Relaxed structures: P42/mnm ZnF2(110) on P4/nmm LaOBr(001)

4 cells of ZnF2(110) on 5 of LaOBr(001), with [1-1-2] along [120]; the film is strained by +4.6% and −1.1% in the plane and −1.7% along its normal. The learned potential PET-MAD placed the film on the substrate, for up to three pairs of terminations. DFT then relaxed up to 6 Å on each side of the interface, with the rest of the substrate held and the rest of the film rigid, and the same atoms of each slab alone.

The interface (30 Br, 96 F, 30 La, 30 O and 48 Zn atoms), relaxed in r2SCAN+rVV10:
234
Lattice="4.1433 8.2866 0 -8.2866 4.1433 0 0 0 56" pbc="T T F"
Br -6.216 4.146 7.617
Br -2.073 4.146 7.617
Br 2.07 4.146 7.617
Br -2.073 8.29 7.617
Br 2.07 8.29 7.617
La -4.14 2.072 9.205
La 0.003 2.072 9.205
La -4.14 6.215 9.205
La 0.003 6.215 9.205
La -4.14 10.358 9.205
O -2.067 2.072 10.4
O -8.28 4.145 10.402
O -4.136 4.145 10.402
O 0.007 4.145 10.402
O -6.21 6.216 10.4
O -2.067 6.216 10.4
O 2.076 6.216 10.4
O -4.136 8.289 10.402
O 0.007 8.289 10.402
O -2.067 10.359 10.4
La -6.214 4.146 11.603
La -2.071 4.146 11.603
La 2.073 4.146 11.603
La -2.07 8.289 11.603
La 2.073 8.289 11.603
Br -4.143 2.072 13.094
Br 0 2.072 13.094
Br -4.143 6.215 13.094
Br 0 6.215 13.094
Br -4.143 10.358 13.094
Br -6.215 4.143 15.12
Br -2.072 4.143 15.12
Br 2.072 4.143 15.12
Br -2.072 8.287 15.12
Br 2.072 8.287 15.12
La -4.143 2.072 16.613
La 0 2.072 16.613
La -4.143 6.215 16.613
La 0 6.215 16.613
La -4.143 10.358 16.613
O 0 0 17.807
O -2.072 2.072 17.807
O -4.143 4.143 17.807
O 0 4.143 17.807
O -6.215 6.215 17.807
O -2.072 6.215 17.807
O 2.072 6.215 17.807
O -4.143 8.287 17.807
O 0 8.287 17.807
O -2.072 10.358 17.807
La -6.215 4.143 19.002
La -2.072 4.143 19.002
La 2.072 4.143 19.002
La -2.072 8.287 19.002
La 2.072 8.287 19.002
Br -4.143 2.072 20.495
Br 0 2.072 20.495
Br -4.143 6.215 20.495
Br 0 6.215 20.495
Br -4.143 10.358 20.495
Br -6.215 4.143 22.52
Br -2.072 4.143 22.52
Br 2.072 4.143 22.52
Br -2.072 8.287 22.52
Br 2.072 8.287 22.52
La 0.017 2.043 24.003
La -4.172 2.092 24.031
La -4.142 6.227 24.029
La -0.002 6.245 23.985
La -4.112 10.336 24.051
O -2.087 2.073 25.117
O 0.017 4.151 25.11
O -6.191 6.18 25.237
O -2.078 6.24 25.201
O 2.086 6.216 25.165
O -0.005 8.327 25.22
O -4.113 12.382 25.233
O -4.161 4.16 25.261
O -4.148 8.281 25.272
O -2.062 10.378 25.372
La -2.023 4.163 26.326
La 2.065 8.293 26.337
La 2.032 4.14 26.373
La -6.204 4.159 26.501
La -2.05 8.268 26.523
Br -0.106 2.054 27.667
Br 0.072 6.209 27.785
Br -3.643 2.322 28.149
Br -4.108 6.2 28.126
Br -4.534 10.156 28.196
F -1.647 8.2 28.847
F -1.983 10.664 29.622
F 0.36 4.133 29.685
F -6.733 5.178 29.659
F -2.174 5.041 30.542
Zn -1.454 9.002 30.604
F -1.247 1.927 30.687
Zn 0.788 2.545 30.697
Zn -3.93 6.272 30.724
F 1.589 6.438 30.715
F -5.605 7.49 30.744
Zn -2.941 3.09 30.764
Zn -4.928 9.437 30.769
Zn -6.503 3.721 30.947
F -4.521 4.301 30.918
Zn -0.258 5.576 30.854
F -3.284 8.249 30.911
F 0.516 9.372 30.884
Zn 2.235 8.33 30.973
F -4.352 11.431 30.978
F -0.864 7.201 31.855
F 0.18 4.079 32.145
F -7.092 5.279 32.145
F -1.852 10.394 32.129
F -3.915 6.251 32.732
F -2.848 3.133 32.762
F -5.02 9.382 32.773
F 2.251 8.339 32.892
F -5.3 4.073 34.043
Zn -3.425 4.709 34.025
F -1.544 5.35 34.022
F 0.881 6.156 34.011
Zn -0.841 7.28 33.966
Zn -4.451 7.8 34.011
F -2.56 8.403 34.021
F -0.137 9.211 34.039
Zn -2.399 1.611 34.111
F -0.503 2.216 34.14
Zn 0.206 4.167 34.078
Zn -7.052 5.226 34.089
Zn 2.797 6.755 34.101
F -6.322 7.181 34.091
Zn -1.867 10.382 34.072
F -3.598 11.54 34.076
F -2.902 3.146 35.331
F -3.938 6.253 35.331
F 2.277 8.325 35.331
F -4.973 9.361 35.331
F 0.206 4.182 36.031
F -7.045 5.218 36.031
F -0.83 7.29 36.031
F -1.866 10.397 36.031
F -1.168 2.004 37.307
Zn 0.72 2.629 37.309
Zn -2.903 3.144 37.308
Zn -6.53 3.665 37.309
F -4.638 4.284 37.307
F -2.204 5.112 37.307
Zn -0.316 5.736 37.309
Zn -3.939 6.251 37.308
F 1.577 6.355 37.307
F -5.674 7.391 37.307
F -3.24 8.219 37.307
Zn 2.276 8.323 37.308
Zn -1.351 8.844 37.309
Zn -4.975 9.359 37.308
F 0.541 9.463 37.307
F -4.276 11.327 37.307
F 0.206 4.182 38.585
F -7.045 5.218 38.585
F -0.83 7.289 38.585
F -1.866 10.397 38.585
F -2.902 3.146 39.286
F -3.937 6.254 39.286
F 2.278 8.325 39.286
F -4.973 9.361 39.286
Zn -2.387 1.593 40.563
F -0.495 2.212 40.562
F -5.312 4.076 40.562
Zn 0.204 4.18 40.563
Zn -3.423 4.701 40.563
Zn -7.047 5.215 40.563
F -1.53 5.319 40.562
F 0.903 6.148 40.562
Zn 2.792 6.772 40.563
F -6.348 7.183 40.562
Zn -0.832 7.287 40.563
Zn -4.459 7.808 40.563
F -2.566 8.427 40.562
F -0.132 9.255 40.562
Zn -1.868 10.395 40.563
F -3.602 11.534 40.562
F -2.902 3.146 41.84
F -3.938 6.253 41.84
F 2.277 8.325 41.84
F -4.973 9.361 41.84
F 0.206 4.182 42.54
F -7.045 5.218 42.54
F -0.83 7.29 42.54
F -1.866 10.397 42.54
F -1.158 2 43.804
Zn 0.723 2.628 43.771
Zn -2.903 3.145 43.849
Zn -6.528 3.664 43.771
F -4.645 4.29 43.803
F -2.194 5.108 43.804
Zn -0.313 5.736 43.771
Zn -3.938 6.253 43.849
F 1.57 6.362 43.803
F -5.681 7.398 43.803
F -3.23 8.215 43.804
Zn 2.276 8.324 43.849
Zn -1.349 8.843 43.771
Zn -4.974 9.36 43.849
F 0.534 9.469 43.803
F -4.265 11.323 43.804
F 0.206 4.181 45.061
F -7.044 5.217 45.061
F -0.83 7.289 45.061
F -1.865 10.396 45.061
F -2.902 3.149 45.812
F -3.937 6.256 45.812
F 2.277 8.328 45.812
F -4.973 9.364 45.812
Zn 0.207 4.183 47.004
Zn -7.044 5.219 47.004
Zn -0.829 7.291 47.004
Zn -1.865 10.398 47.004
Zn -2.382 1.594 47.247
F -0.417 2.248 47.202
F -5.382 4.047 47.204
Zn -3.418 4.702 47.247
F -1.453 5.356 47.202
F 0.833 6.118 47.204
Zn 2.797 6.773 47.247
F -6.418 7.154 47.204
Zn -4.454 7.809 47.247
F -2.489 8.463 47.202
F -0.202 9.226 47.204
F -3.524 11.571 47.202
F -2.897 3.149 48.326
F -3.933 6.257 48.326
F 2.282 8.329 48.326
F -4.969 9.364 48.326

The strained slab of P42/mnm ZnF2(110) alone (96 F and 48 Zn atoms), relaxed in r2SCAN+rVV10:
144
Lattice="4.1433 8.2866 0 -8.2866 4.1433 0 0 0 32" pbc="T T F"
F 0.22 4.188 6.623
F -7.032 5.223 6.622
F -0.816 7.295 6.622
F -1.852 10.402 6.622
F -1.224 1.981 7.739
Zn 0.738 2.634 7.692
Zn -6.513 3.67 7.692
F -4.552 4.324 7.741
F -2.259 5.089 7.738
Zn -0.298 5.742 7.692
F 1.663 6.396 7.741
F -5.588 7.432 7.742
F -3.295 8.196 7.739
Zn -1.334 8.849 7.692
F 0.627 9.504 7.741
F -4.331 11.304 7.739
Zn -2.888 3.153 7.946
Zn -3.924 6.26 7.945
Zn 2.291 8.332 7.945
Zn -4.959 9.368 7.945
F 0.218 4.188 9.129
F -7.034 5.224 9.129
F -0.818 7.296 9.129
F -1.853 10.403 9.129
F -2.888 3.152 9.878
F -3.925 6.26 9.878
F 2.291 8.332 9.877
F -4.96 9.367 9.877
F -0.492 2.225 11.13
F -5.287 4.08 11.13
Zn 0.218 4.188 11.089
Zn -7.033 5.224 11.089
F -1.528 5.332 11.131
F 0.928 6.151 11.13
F -6.323 7.187 11.13
Zn -0.818 7.295 11.089
F -2.564 8.44 11.132
F -0.108 9.259 11.13
Zn -1.854 10.403 11.089
F -3.6 11.547 11.131
Zn -2.372 1.598 11.171
Zn -3.408 4.706 11.17
Zn 2.807 6.777 11.17
Zn -4.444 7.814 11.171
F -2.89 3.152 12.395
F -3.926 6.26 12.395
F 2.289 8.331 12.395
F -4.961 9.367 12.395
F 0.218 4.189 13.095
F -7.033 5.224 13.095
F -0.818 7.296 13.095
F -1.854 10.403 13.095
F -1.156 2.011 14.372
Zn 0.732 2.635 14.373
Zn -2.891 3.15 14.373
Zn -6.518 3.671 14.373
F -4.626 4.29 14.371
F -2.192 5.118 14.372
Zn -0.303 5.743 14.373
Zn -3.927 6.258 14.373
F 1.589 6.362 14.371
F -5.662 7.397 14.371
F -3.228 8.226 14.372
Zn 2.288 8.329 14.373
Zn -1.339 8.85 14.373
Zn -4.963 9.365 14.373
F 0.553 9.469 14.371
F -4.264 11.333 14.372
F 0.218 4.188 15.649
F -7.033 5.224 15.649
F -0.818 7.295 15.649
F -1.854 10.403 15.649
F -2.889 3.153 16.35
F -3.925 6.26 16.35
F 2.29 8.332 16.35
F -4.961 9.368 16.35
Zn -2.375 1.599 17.627
F -0.483 2.218 17.626
F -5.3 4.082 17.626
Zn 0.216 4.186 17.627
Zn -3.411 4.707 17.627
Zn -7.035 5.222 17.627
F -1.518 5.326 17.626
F 0.915 6.154 17.626
Zn 2.804 6.779 17.627
F -6.335 7.19 17.626
Zn -0.82 7.293 17.627
Zn -4.447 7.814 17.627
F -2.554 8.433 17.626
F -0.12 9.261 17.626
Zn -1.856 10.401 17.627
F -3.59 11.541 17.626
F -2.89 3.152 18.904
F -3.926 6.26 18.904
F 2.289 8.331 18.904
F -4.961 9.367 18.904
F 0.218 4.189 19.605
F -7.033 5.224 19.605
F -0.818 7.296 19.605
F -1.854 10.403 19.605
Zn 0.735 2.635 20.835
Zn -6.516 3.67 20.835
Zn -0.301 5.742 20.835
Zn -1.336 8.849 20.835
F -1.146 2.007 20.869
Zn -2.891 3.151 20.914
F -4.633 4.296 20.867
F -2.182 5.114 20.869
Zn -3.926 6.259 20.914
F 1.582 6.368 20.867
F -5.669 7.404 20.867
F -3.217 8.222 20.869
Zn 2.288 8.331 20.914
Zn -4.962 9.366 20.914
F 0.546 9.476 20.867
F -4.253 11.329 20.869
F 0.218 4.188 22.125
F -7.032 5.224 22.125
F -0.817 7.295 22.125
F -1.853 10.403 22.125
F -2.889 3.155 22.876
F -3.925 6.263 22.876
F 2.29 8.335 22.876
F -4.961 9.37 22.876
Zn 0.219 4.189 24.068
Zn -7.032 5.225 24.068
Zn -0.817 7.297 24.068
Zn -1.853 10.404 24.068
Zn -2.37 1.601 24.311
F -0.405 2.255 24.266
F -5.37 4.053 24.268
Zn -3.406 4.708 24.311
F -1.441 5.362 24.266
F 0.845 6.125 24.268
Zn 2.809 6.78 24.311
F -6.405 7.16 24.268
Zn -4.441 7.815 24.311
F -2.477 8.47 24.266
F -0.19 9.232 24.268
F -3.512 11.577 24.266
F -2.885 3.156 25.39
F -3.921 6.263 25.39
F 2.294 8.335 25.39
F -4.957 9.371 25.39
